Relaxed surfaces of W4Te11SeO48 (P-1)

Miller indices refer to the conventional cell with roughly a = 9.9 Å, b = 10.4 Å, c = 10.4 Å, alpha = 57.1°, beta = 61.4°, gamma = 90.0°. A slab's termination, or an adsorbate's site, needn't be the most stable one. Unless it was free, the lattice is the bulk crystal's, which may come from another functional.

A (011) slab (96 O, 2 Se, 22 Te and 8 W atoms), relaxed in r2SCAN with the first 80 atoms held:
128
Lattice="9.9408 0 0 4.9705 8.6128 0 0 0 33.2892" pbc="T T F"
Te 4.974 2.912 11.697
Te 9.94 2.878 11.722
Te 7.424 7.17 11.697
Te 12.454 7.165 11.699
O 10.541 1.443 12.806
O 5.604 1.465 12.811
O 3.38 3.055 12.757
O 8.407 3.077 12.825
O 5.905 4.109 12.826
O 10.85 4.179 12.808
O 8.028 5.728 12.767
O 13.097 5.755 12.828
O 10.88 7.343 12.798
O 5.925 7.383 12.835
O 8.367 8.443 12.802
O 13.395 8.406 12.776
Te 4.97 0.009 13.895
W 9.94 0.009 13.895
W 7.455 4.315 13.895
Te 12.425 4.315 13.895
O 1.514 0.225 15.014
O 6.543 0.187 14.988
O 8.985 1.248 14.955
O 4.029 1.288 14.992
O 1.813 2.875 14.962
O 6.881 2.902 15.023
O 4.059 4.452 14.982
O 9.005 4.521 14.965
O 6.503 5.554 14.966
O 11.53 5.575 15.033
O 4.369 7.187 14.984
O 9.305 7.165 14.979
Te 2.456 1.465 16.092
Te 7.485 1.461 16.093
Te 9.935 5.719 16.093
Te 4.97 5.753 16.069
O 8.053 0.001 17.148
O 8.347 5.896 17.143
O 3.127 0.028 17.177
O 10.792 1.643 17.196
O 5.948 1.661 17.184
O 3.433 2.681 17.157
O 8.44 2.764 17.208
O 10.584 4.248 17.221
O 5.564 4.32 17.158
O 3.443 5.955 17.178
O 5.88 7.047 17.161
O 10.879 6.953 17.173
W 4.969 2.883 18.244
Se 9.94 2.883 18.244
Te 7.455 7.189 18.244
W 12.425 7.189 18.244
O 4.375 1.445 19.331
O 9.296 1.518 19.268
O 11.439 3.002 19.281
O 6.506 3.085 19.332
O 3.991 4.104 19.305
O 9.088 4.122 19.293
O 6.812 5.738 19.311
O 11.827 5.764 19.34
O 9.029 7.331 19.328
O 13.971 7.425 19.316
O 11.467 8.423 19.311
O 6.562 8.482 19.346
Te 4.969 0.013 20.42
Te 9.944 0.047 20.396
Te 7.483 4.3 20.397
Te 12.394 4.305 20.396
O 3.436 0.212 21.523
O 8.35 0.19 21.456
O 0.934 1.244 21.524
O 5.88 1.314 21.506
O 3.057 2.863 21.466
O 8.126 2.89 21.527
O 5.909 4.478 21.496
O 10.895 4.518 21.534
O 8.424 5.541 21.475
O 3.396 5.578 21.501
O 5.604 7.213 21.51
O 10.541 7.191 21.505
Te 4.972 0.002 7.554
O 8.536 0.911 8.104
O 1.029 1.312 8.215
O 8.378 2.388 8.158
O 10.766 7.172 8.337
O 5.957 1.409 8.417
O 10.879 4.451 8.358
O 8.518 5.651 8.375
O 3.249 2.662 8.452
O 8.384 8.611 8.515
W 9.979 5.548 9.335
W 2.313 1.47 9.36
Te 7.436 1.512 9.639
Se 4.965 5.763 9.812
O 11.801 8.593 10.527
O 4.14 1.7 10.583
O 11.457 2.642 10.627
O 6.597 2.923 10.577
O 9.308 4.243 10.605
O 4.27 4.403 10.561
O 6.457 5.796 10.608
O 11.59 5.98 10.566
O 8.939 6.9 10.622
O 4.138 7.083 10.555
O 6.789 8.533 10.579
O 9.001 1.53 10.68
Te 4.968 5.747 22.509
Te 7.417 1.441 22.572
W 2.377 1.542 22.643
W 9.995 5.662 22.69
O 6.292 0.141 23.589
O 1.705 2.699 23.699
O 4.247 4.345 23.687
O 6.516 5.744 23.705
O 4.057 1.496 23.827
O 6.667 2.835 23.76
O 9.346 4.51 23.771
O 11.565 6.139 23.788
O 4.26 6.939 23.82
O 9.067 7.142 23.757
O 1.743 0.061 23.856
O 8.597 0.868 23.955
Te 12.542 7.654 24.427
Te 4.987 2.879 24.568
Te 7.434 7.15 24.562
O 12.564 7.62 26.186
O 5.06 3.029 26.322
O 7.317 7 26.315
